Relaxed structures from a DFT study of Si on C's site near the interface of SiO2 on 4H-SiC(11-20)

They can include metastable forms and reference structures, such as a clean host or a free molecule. Learned potentials proposed many of the starting structures, and made any amorphous part.

A periodic cell (C79H4O57Si107, charge -1, net moment 1 μB), relaxed in HSE06:
247
Lattice="10.6618 0 0 0 10.0772 0 0.455 0.5969 26.1351" pbc="T T T"
C 8.149 2.103 0.517
Si 8.191 0.185 0.642
C 2.886 2.096 0.596
Si 1.131 7.831 0.569
C 6.515 9.504 0.554
Si 2.879 0.169 0.668
Si 4.623 5.204 0.725
C 4.645 7.082 0.668
C 10.016 7.194 0.744
Si 6.411 7.616 0.68
Si 1.069 2.643 0.752
Si 6.381 2.722 0.781
C 0.961 4.514 0.758
C 6.38 4.587 0.84
Si 9.957 5.346 0.82
C 1.246 9.609 1.046
Si 5.584 0.14 2.144
Si 10.685 0.303 2.066
Si 9.038 2.754 2.136
C 0.13 2.141 2.242
Si 3.768 2.698 2.182
C 3.736 4.566 2.238
Si 1.952 5.177 2.234
C 1.985 7.02 2.234
Si 3.725 7.709 2.224
Si 9.084 7.765 2.233
C 3.856 9.622 2.174
C 8.981 9.664 2.206
C 5.53 2.034 2.27
C 9.04 4.616 2.291
Si 7.278 5.235 2.33
C 7.301 7.116 2.252
Si 3.108 0.253 3.738
C 2.886 2.124 3.747
C 8.18 2.099 3.742
Si 8.176 0.206 3.775
Si 1.055 2.675 3.801
Si 6.397 2.689 3.798
C 1.058 4.57 3.821
C 6.378 4.581 3.835
Si 4.605 5.214 3.786
Si 9.92 5.183 3.822
C 4.631 7.111 3.778
C 9.905 7.058 3.8
Si 1.079 7.448 3.771
Si 6.405 7.741 3.778
Si 1.081 9.599 3.782
C 6.42 9.625 3.758
Si 5.544 0.172 5.329
C 5.514 2.066 5.34
Si 3.742 2.708 5.308
Si 9.037 2.718 5.321
C 3.736 4.582 5.34
C 7.276 7.118 5.334
Si 3.732 7.729 5.31
Si 9.057 7.738 5.327
C 0.145 2.127 5.383
C 9.034 4.589 5.364
Si 1.959 5.179 5.363
Si 7.266 5.225 5.352
C 1.971 7.052 5.381
C 3.792 9.625 5.351
C 8.998 9.636 5.363
Si 10.73 0.255 5.54
C 2.826 2.08 6.846
Si 2.835 0.186 6.855
Si 8.136 0.181 6.888
C 8.153 2.075 6.87
Si 1.048 2.715 6.899
Si 6.381 2.701 6.876
C 1.053 4.588 6.905
C 6.382 4.59 6.891
Si 4.61 5.224 6.87
Si 9.94 5.222 6.877
C 4.615 7.115 6.862
C 9.944 7.119 6.874
Si 1.06 7.735 6.875
Si 6.388 7.739 6.863
C 6.386 9.624 6.89
C 1.059 9.628 6.968
C 0.153 2.076 8.441
C 5.482 2.077 8.415
Si 3.706 2.699 8.387
Si 9.041 2.703 8.406
C 3.716 4.588 8.408
C 9.049 4.591 8.415
Si 1.945 5.227 8.423
Si 7.275 5.222 8.412
C 1.947 7.119 8.422
C 7.281 7.115 8.402
Si 3.721 7.741 8.386
Si 9.055 7.743 8.403
C 3.709 9.629 8.407
C 9.046 9.632 8.421
Si 5.481 10.259 8.404
Si 0.163 10.259 8.466
C 2.809 2.073 9.92
C 8.14 2.079 9.947
Si 4.608 5.219 9.937
Si 9.941 5.224 9.938
C 4.616 7.112 9.914
C 9.949 7.118 9.942
Si 6.39 7.742 9.925
C 6.369 9.631 9.944
Si 2.813 10.257 9.939
Si 8.144 10.261 9.942
Si 1.036 2.706 9.973
Si 6.365 2.702 9.952
C 1.053 4.593 9.965
C 6.383 4.59 9.952
Si 1.057 7.744 9.95
C 1.038 9.634 9.995
Si 3.687 2.695 11.444
Si 3.725 7.728 11.435
C 5.463 2.081 11.496
C 10.789 2.096 11.535
Si 9.02 2.706 11.479
C 3.716 4.577 11.473
C 9.054 4.594 11.472
Si 1.951 5.225 11.492
Si 7.278 5.223 11.476
C 1.952 7.117 11.479
C 7.302 7.119 11.454
Si 9.071 7.75 11.471
C 3.699 9.618 11.476
C 9.026 9.637 11.48
Si 5.462 10.267 11.468
Si 10.8 10.274 11.509
C 2.748 2.05 12.922
C 4.668 7.051 12.904
C 8.099 2.063 13.014
Si 6.345 2.703 13.048
C 6.395 4.585 13.03
Si 4.615 5.175 13.009
Si 9.966 5.247 12.981
C 9.972 7.128 13.017
Si 1.089 7.76 13.022
Si 6.401 7.756 12.954
C 1.015 9.636 13.038
C 6.321 9.646 13
Si 2.779 10.249 13.001
Si 8.099 10.242 13.004
Si 1.032 2.74 13.077
C 1.096 4.637 13.063
Si 3.582 2.614 14.438
Si 3.866 7.702 14.39
Si 8.993 2.748 14.457
C 9.048 4.628 14.49
Si 7.295 5.317 14.505
C 2.088 7.224 14.538
C 7.275 7.176 14.498
Si 9.034 7.717 14.534
C 3.724 9.543 14.495
C 9.001 9.573 14.485
Si 10.71 10.236 14.528
C 5.368 2.062 14.573
C 10.738 2.058 14.607
C 3.736 4.516 14.588
Si 2.006 5.345 14.602
Si 5.454 10.242 14.579
H 8.508 9.946 15.389
H 2.892 2.106 15.639
O 4.76 7.283 15.723
O 0.974 5.08 15.83
O 3.068 9.494 15.803
O 6.207 9.485 15.828
O 5.482 2.713 15.87
O 6.432 5.029 15.863
Si 10.03 5.332 15.92
O 9.706 6.937 15.86
Si 6.292 7.839 15.946
O 0.573 9.488 15.879
O 8.479 2.359 15.983
O 0.357 2.454 15.993
Si 4.99 4.3 15.989
Si 1.792 8.426 15.963
Si 9.713 2.826 16.954
O 9.626 4.444 17.226
O 1.644 7.625 17.343
O 4.32 4.619 17.41
O 6.915 7.496 17.395
O 9.73 2.088 18.353
Si 1.651 7.784 18.946
Si 7.069 8.126 18.881
Si 4.479 4.273 18.973
O 8.504 8.875 18.98
O 5.759 9.056 19.095
O 3.933 2.801 19.25
O 6.045 4.3 19.331
O 3.215 8.042 19.256
O 0.524 8.879 19.338
O 3.646 10.434 19.635
O 1.317 6.446 19.797
Si 9.301 2.102 19.909
O 3.653 5.302 19.874
Si 4.336 9.023 19.859
O 7.037 7.029 20.043
Si 9.739 9.178 20.004
O 7.746 2.464 20.068
Si 3.253 1.756 20.247
O 1.666 2.013 20.253
O 9.627 0.637 20.45
Si 6.838 3.677 20.596
O 10.119 3.173 20.786
Si 2.384 5.714 20.784
Si 0.956 2.979 21.337
O 7.668 4.875 21.268
O 1.677 4.418 21.41
O 9.601 8.35 21.369
O 4.569 8.639 21.404
Si 6.983 6.316 21.488
O 5.8 3.202 21.704
O 3.688 1.818 21.794
O 5.458 6.246 22.02
O 2.901 6.669 21.989
Si 4.327 7.357 22.368
O 7.776 7.084 22.634
Si 4.978 2.22 22.661
O 1.04 2.289 22.798
Si 8.793 8.311 22.767
O 5.864 0.934 22.986
O 7.98 9.658 23.075
Si 7.17 0.697 23.904
O 8.053 2.053 23.948
O 4.463 7.875 23.882
O 4.562 2.938 24.025
O 9.779 7.979 23.967
O 10.079 3.731 24.063
Si 0.9 3.104 24.186
O 2.258 4.004 24.356
O 7.635 4.572 24.446
Si 8.675 3.308 24.77
Si 3.681 3.681 25.143
O 1.098 9.17 25.114
Si 10.244 8.773 25.289
Si 4.047 8.312 25.388
O 6.503 10.427 25.357
O 4.379 5.096 25.538
Si 7.821 5.774 25.545
O 7.507 7.387 25.497
O 3.885 9.945 25.524
O 9.358 10.143 25.491
O 0.832 2.393 25.636
O 9.418 5.567 25.728
H 6.05 2.879 25.759
O 2.679 7.555 25.776
H 1.925 5.561 26.039

A periodic cell (C79H4O57Si107, charge -2), relaxed in HSE06:
247
Lattice="10.6618 0 0 0 10.0772 0 0.455 0.5969 26.1351" pbc="T T T"
C 8.162 2.1 0.507
Si 1.117 7.894 0.495
Si 8.223 0.171 0.63
C 2.886 2.105 0.595
C 6.537 9.504 0.553
Si 2.829 0.154 0.659
Si 4.632 5.205 0.736
C 4.66 7.079 0.681
C 10.012 7.197 0.738
Si 6.419 7.617 0.694
Si 1.072 2.648 0.76
Si 6.394 2.714 0.785
C 0.974 4.522 0.769
Si 9.973 5.353 0.828
C 6.388 4.58 0.851
C 1.221 9.642 0.952
Si 5.59 0.136 2.142
Si 0.079 0.272 2.057
Si 9.06 2.744 2.133
C 0.142 2.132 2.241
Si 3.771 2.695 2.176
C 3.743 4.564 2.244
Si 1.959 5.191 2.243
C 1.991 7.023 2.249
Si 3.716 7.719 2.225
Si 9.097 7.773 2.231
C 3.868 9.623 2.167
C 9.001 9.666 2.199
C 5.538 2.031 2.272
C 9.051 4.612 2.297
Si 7.291 5.233 2.337
C 7.312 7.113 2.262
Si 3.101 0.239 3.726
C 2.894 2.118 3.747
C 8.191 2.097 3.745
Si 8.199 0.202 3.767
Si 1.059 2.659 3.797
Si 6.407 2.685 3.796
C 1.064 4.561 3.829
C 6.385 4.578 3.842
Si 4.611 5.217 3.785
Si 9.931 5.182 3.824
C 4.638 7.112 3.783
C 9.913 7.057 3.804
Si 1.088 7.464 3.772
Si 6.411 7.743 3.779
Si 1.062 9.612 3.817
C 6.436 9.625 3.763
Si 5.55 0.169 5.323
C 5.521 2.064 5.343
Si 3.747 2.703 5.301
Si 9.047 2.713 5.32
C 3.742 4.578 5.344
C 7.284 7.116 5.341
Si 3.736 7.73 5.308
Si 9.067 7.739 5.325
C 0.152 2.121 5.394
C 9.041 4.587 5.371
Si 1.963 5.179 5.361
Si 7.273 5.224 5.353
C 1.977 7.05 5.392
C 3.798 9.624 5.353
C 9.005 9.633 5.373
Si 10.741 0.246 5.574
C 2.832 2.078 6.85
Si 2.839 0.182 6.855
Si 8.143 0.179 6.887
C 8.158 2.074 6.876
Si 1.053 2.714 6.9
Si 6.386 2.699 6.873
C 1.059 4.587 6.913
C 6.387 4.588 6.896
Si 4.614 5.223 6.867
Si 9.947 5.221 6.877
C 4.62 7.114 6.868
C 9.95 7.118 6.882
Si 1.067 7.737 6.878
Si 6.393 7.738 6.862
C 6.391 9.623 6.896
C 1.068 9.626 7.008
C 5.487 2.076 8.419
Si 3.71 2.697 8.384
Si 9.045 2.701 8.406
C 3.721 4.586 8.413
C 9.054 4.591 8.42
Si 1.949 5.227 8.423
Si 7.279 5.221 8.41
C 1.952 7.118 8.433
C 7.286 7.114 8.407
Si 3.725 7.74 8.386
Si 9.06 7.743 8.403
C 3.715 9.628 8.415
C 9.05 9.631 8.431
Si 5.485 10.257 8.403
C 0.157 2.076 8.451
Si 0.167 10.259 8.48
C 2.812 2.072 9.924
Si 4.612 5.218 9.935
Si 9.945 5.223 9.938
C 4.62 7.111 9.92
C 9.953 7.117 9.948
Si 6.394 7.741 9.923
C 6.372 9.631 9.949
Si 2.815 10.256 9.94
Si 8.148 10.26 9.944
C 8.143 2.079 9.953
Si 1.039 2.706 9.975
Si 6.369 2.701 9.95
C 1.057 4.593 9.972
C 6.387 4.589 9.956
Si 1.061 7.745 9.953
C 1.041 9.634 10.015
Si 3.689 2.694 11.444
Si 3.728 7.728 11.435
C 5.465 2.081 11.5
C 10.791 2.096 11.543
Si 9.023 2.706 11.481
C 3.719 4.577 11.477
C 9.057 4.594 11.477
Si 1.953 5.225 11.493
Si 7.28 5.222 11.475
C 1.955 7.117 11.487
C 7.305 7.118 11.457
Si 9.074 7.751 11.472
C 3.702 9.618 11.482
C 9.028 9.638 11.489
Si 5.464 10.266 11.468
Si 10.802 10.274 11.518
C 2.749 2.05 12.926
C 4.67 7.051 12.907
C 8.101 2.062 13.019
Si 6.347 2.703 13.047
C 6.397 4.585 13.032
Si 4.617 5.175 13.009
Si 9.968 5.247 12.982
C 9.974 7.128 13.022
Si 1.091 7.76 13.024
Si 6.403 7.755 12.951
C 1.016 9.636 13.049
C 6.323 9.646 13.003
Si 2.78 10.248 13.002
Si 8.101 10.242 13.007
Si 1.033 2.74 13.079
C 1.099 4.638 13.068
Si 3.584 2.615 14.438
Si 3.865 7.703 14.389
Si 8.994 2.749 14.459
C 9.049 4.628 14.494
Si 7.295 5.317 14.505
C 2.089 7.225 14.542
C 7.276 7.176 14.497
Si 9.036 7.716 14.536
C 3.725 9.543 14.497
C 9.002 9.573 14.491
Si 10.711 10.236 14.533
C 5.369 2.062 14.574
C 10.739 2.058 14.612
C 3.738 4.517 14.589
Si 2.007 5.345 14.604
Si 5.454 10.243 14.576
H 8.509 9.944 15.396
H 2.897 2.11 15.643
O 4.76 7.284 15.723
O 0.975 5.081 15.833
O 3.068 9.495 15.805
O 6.206 9.487 15.827
O 5.484 2.712 15.872
O 6.433 5.029 15.865
Si 10.03 5.331 15.922
O 9.705 6.936 15.864
Si 6.291 7.841 15.938
O 0.574 9.491 15.888
O 8.48 2.36 15.986
O 0.358 2.454 16
Si 4.99 4.299 15.99
Si 1.792 8.428 15.964
Si 9.714 2.826 16.959
O 9.628 4.444 17.23
O 1.638 7.625 17.342
O 4.315 4.615 17.407
O 6.915 7.496 17.382
O 9.727 2.085 18.355
Si 1.632 7.789 18.945
Si 7.046 8.116 18.873
Si 4.464 4.279 18.975
O 8.48 8.864 18.99
O 5.74 9.051 19.083
O 3.893 2.819 19.262
O 6.031 4.287 19.327
O 3.189 8.063 19.261
O 0.497 8.877 19.329
O 3.661 10.448 19.639
O 1.299 6.447 19.787
Si 9.294 2.098 19.912
O 3.643 5.329 19.855
Si 4.325 9.025 19.866
O 6.984 6.993 20.002
Si 9.717 9.168 20.012
O 7.741 2.468 20.062
Si 3.243 1.758 20.264
O 1.652 1.989 20.267
O 9.608 0.63 20.447
Si 6.826 3.673 20.598
O 10.114 3.169 20.784
Si 2.372 5.722 20.775
Si 0.95 2.975 21.342
O 7.644 4.882 21.267
O 1.678 4.412 21.379
O 9.584 8.332 21.369
O 4.564 8.63 21.404
Si 6.924 6.312 21.464
O 5.785 3.192 21.694
O 3.681 1.816 21.806
O 5.399 6.214 21.988
O 2.869 6.684 21.979
Si 4.303 7.351 22.377
O 7.665 7.147 22.586
Si 4.972 2.222 22.677
O 1.044 2.309 22.805
Si 8.741 8.317 22.755
O 5.867 0.944 22.994
O 7.994 9.704 23.035
Si 7.187 0.718 23.906
O 8.059 2.08 23.935
O 4.468 7.86 23.883
O 4.561 2.958 24.024
O 10.072 3.767 24.017
O 9.656 7.906 23.973
Si 0.898 3.155 24.182
O 2.271 4.035 24.337
O 7.638 4.59 24.445
Si 8.688 3.33 24.768
O 1.065 8.993 24.955
Si 3.678 3.693 25.156
Si 10.213 8.72 25.256
Si 4.07 8.318 25.402
O 6.532 10.425 25.351
O 4.392 5.104 25.542
O 7.503 7.38 25.509
O 3.929 9.945 25.523
O 9.365 10.121 25.463
O 0.8 2.468 25.627
Si 7.828 5.774 25.563
O 9.424 5.549 25.745
H 6.058 2.881 25.763
O 2.709 7.568 25.802
H 1.94 5.578 26.056

A periodic cell (C80H4O57Si106), relaxed in r2SCAN:
247
Lattice="10.6618 0 0 0 10.0772 0 0.455 0.5969 26.1351" pbc="T T T"
H 1.491 4.822 0.029
C 7.997 2.053 0.508
C 6.503 9.468 0.564
Si 8.175 0.175 0.707
C 2.807 2.094 0.731
C 4.543 7.11 0.696
C 10.033 7.133 0.734
Si 6.344 7.594 0.698
Si 2.735 0.196 0.839
Si 6.272 2.708 0.784
C 6.336 4.581 0.849
Si 4.564 5.214 0.772
C 0.972 4.555 0.946
Si 9.949 5.267 0.874
Si 1.098 7.755 1.017
C 0.938 9.633 0.99
Si 1.184 2.753 1.431
C 10.458 0.288 1.745
C 10.446 1.655 1.687
Si 8.938 2.649 2.102
Si 5.515 0.149 2.222
C 7.302 7.093 2.237
C 9.146 9.653 2.177
C 5.528 2.035 2.303
Si 3.793 2.713 2.29
C 9.067 4.528 2.313
C 3.721 4.613 2.308
Si 7.29 5.195 2.347
Si 9.073 7.747 2.251
Si 3.727 7.769 2.335
C 3.721 9.653 2.294
Si 1.954 5.293 2.413
C 1.955 7.191 2.5
C 8.202 2.053 3.73
C 6.473 9.602 3.732
Si 8.259 0.171 3.77
Si 6.435 2.669 3.829
Si 1.282 2.795 3.819
Si 4.651 5.217 3.844
C 9.913 7.042 3.776
C 4.67 7.112 3.812
Si 6.442 7.723 3.804
Si 2.849 0.27 3.922
C 3.027 2.139 3.855
C 6.417 4.562 3.851
C 1.11 4.654 3.922
Si 9.971 5.173 3.852
Si 0.969 7.798 4.036
Si 0.456 10.035 5.101
C 0.275 1.993 5.202
Si 5.602 0.158 5.326
Si 9.159 2.641 5.272
C 7.325 7.086 5.338
Si 9.093 7.725 5.324
C 9.157 9.607 5.27
C 5.604 2.049 5.369
Si 3.851 2.708 5.383
C 9.106 4.536 5.362
C 3.796 4.59 5.384
Si 2.02 5.229 5.422
Si 7.337 5.188 5.371
C 2.033 7.094 5.428
Si 3.791 7.739 5.364
C 3.849 9.613 5.361
C 8.267 2.045 6.835
Si 1.127 2.641 6.819
C 1.166 9.594 6.839
Si 8.283 10.232 6.822
C 2.914 2.049 6.867
Si 6.491 2.671 6.887
C 1.119 4.543 6.905
C 6.46 4.562 6.902
Si 4.69 5.211 6.904
Si 10.012 5.187 6.88
C 4.691 7.1 6.885
C 10.013 7.089 6.857
Si 1.137 7.722 6.914
Si 6.461 7.723 6.876
C 6.497 9.605 6.855
Si 2.93 10.231 6.872
C 0.239 2.046 8.386
C 5.573 2.05 8.412
Si 3.79 2.674 8.402
Si 9.131 2.673 8.381
C 3.793 4.562 8.424
C 9.125 4.563 8.412
Si 2.014 5.184 8.434
Si 7.354 5.197 8.422
C 2.021 7.081 8.441
C 7.357 7.09 8.405
Si 3.796 7.716 8.41
Si 9.131 7.715 8.396
C 3.807 9.602 8.412
C 9.137 9.6 8.378
Si 0.247 10.234 8.359
Si 5.583 10.232 8.393
C 2.889 2.046 9.922
C 8.225 2.051 9.916
Si 1.116 2.673 9.944
Si 10.016 5.196 9.938
C 4.694 7.085 9.928
C 10.022 7.09 9.937
Si 6.468 7.717 9.931
C 1.118 9.611 9.926
C 6.458 9.605 9.934
Si 2.896 10.231 9.931
Si 8.235 10.233 9.912
Si 6.449 2.674 9.951
C 1.125 4.559 9.969
C 6.459 4.563 9.957
Si 4.684 5.193 9.952
Si 1.131 7.719 9.954
Si 3.761 2.67 11.449
Si 9.098 2.679 11.45
Si 3.797 7.704 11.445
C 0.206 2.069 11.509
C 5.536 2.056 11.493
C 3.788 4.551 11.481
C 9.128 4.568 11.469
Si 2.022 5.199 11.498
Si 7.352 5.196 11.481
C 2.022 7.094 11.488
C 7.375 7.093 11.46
Si 9.145 7.724 11.469
C 3.775 9.593 11.472
C 9.107 9.609 11.456
Si 0.218 10.247 11.466
Si 5.54 10.241 11.462
C 2.822 2.027 12.927
C 4.735 7.028 12.916
C 8.165 2.034 12.967
Si 6.415 2.679 13.046
C 6.463 4.561 13.035
Si 4.682 5.151 13.017
Si 10.039 5.225 12.98
C 10.041 7.105 13.021
Si 1.157 7.736 13.03
Si 6.471 7.729 12.96
C 1.088 9.611 13.01
C 6.397 9.62 12.997
Si 2.853 10.227 12.995
Si 8.174 10.214 12.982
Si 1.105 2.719 13.066
C 1.167 4.616 13.072
Si 9.046 2.728 14.395
Si 3.927 7.676 14.4
Si 3.646 2.589 14.45
C 9.118 4.603 14.481
Si 7.365 5.287 14.51
C 7.343 7.146 14.508
Si 9.103 7.687 14.544
C 3.807 9.52 14.483
C 9.069 9.543 14.471
Si 10.772 10.215 14.495
C 5.436 2.036 14.583
C 10.781 2.027 14.574
C 3.801 4.493 14.594
Si 2.067 5.32 14.626
C 2.147 7.206 14.568
Si 5.535 10.219 14.581
H 8.578 9.932 15.371
H 2.937 2.085 15.642
O 4.819 7.249 15.734
O 3.154 9.496 15.814
O 6.276 9.455 15.839
O 8.453 2.327 15.882
O 5.525 2.69 15.907
O 1.037 5.036 15.862
O 6.511 4.993 15.877
Si 10.086 5.28 15.933
O 9.773 6.896 15.878
Si 6.353 7.806 15.945
O 0.645 9.498 15.86
O 0.354 2.397 16.003
Si 5.054 4.288 15.989
Si 1.868 8.446 15.968
Si 9.66 2.751 16.898
O 9.643 4.365 17.223
O 4.367 4.667 17.39
O 6.954 7.454 17.409
O 1.723 7.744 17.408
O 9.484 1.918 18.244
Si 1.361 8.045 18.945
Si 6.808 8.092 18.886
O 5.332 8.742 18.931
Si 4.417 4.535 18.981
O 10.687 8.93 19.117
O 8.035 9.118 19.165
O 3.737 3.175 19.446
O 5.952 4.459 19.45
O 2.665 8.739 19.574
O 3.621 5.767 19.671
O 4.121 0.709 19.774
Si 9.148 2.153 19.797
O 1.149 6.672 19.773
Si 4.158 9.194 19.928
Si 9.404 9.306 20.015
O 1.639 1.957 20.129
O 7.622 2.554 20.09
O 6.878 7.012 20.068
Si 3.25 1.928 20.305
O 10.08 3.347 20.355
O 9.475 0.758 20.527
Si 2.307 5.932 20.619
Si 6.717 3.737 20.675
Si 0.885 3.136 20.96
O 1.725 4.498 21.026
O 7.52 4.918 21.423
O 9.406 8.422 21.378
O 4.475 8.692 21.439
Si 6.756 6.338 21.518
O 5.681 3.202 21.769
O 3.473 1.959 21.918
O 2.717 6.767 21.958
O 5.233 6.249 22.072
Si 4.144 7.418 22.393
O 0.775 2.642 22.472
Si 4.828 2.254 22.734
O 7.46 7.21 22.651
Si 8.601 8.302 22.761
O 5.721 0.938 23.013
O 7.96 9.682 23.253
Si 7.03 0.729 23.923
O 7.974 2.047 23.947
O 9.548 7.713 23.939
O 4.204 7.926 23.935
Si 0.912 3.082 23.984
O 4.45 2.914 24.144
O 10.122 3.569 24.426
O 2.147 4.023 24.431
O 7.65 4.562 24.451
O 0.832 9.173 24.512
O 1.232 1.719 24.779
Si 8.597 3.25 24.839
Si 10.19 8.428 25.194
Si 3.549 3.663 25.254
O 6.416 10.445 25.394
O 7.452 7.378 25.511
Si 3.894 8.377 25.464
Si 0.746 10.483 25.455
O 4.253 5.096 25.621
Si 7.788 5.759 25.566
O 3.686 10.015 25.627
O 9.658 10.169 25.569
H 5.9 2.912 25.78
O 9.396 5.595 25.767
O 2.445 7.763 25.896
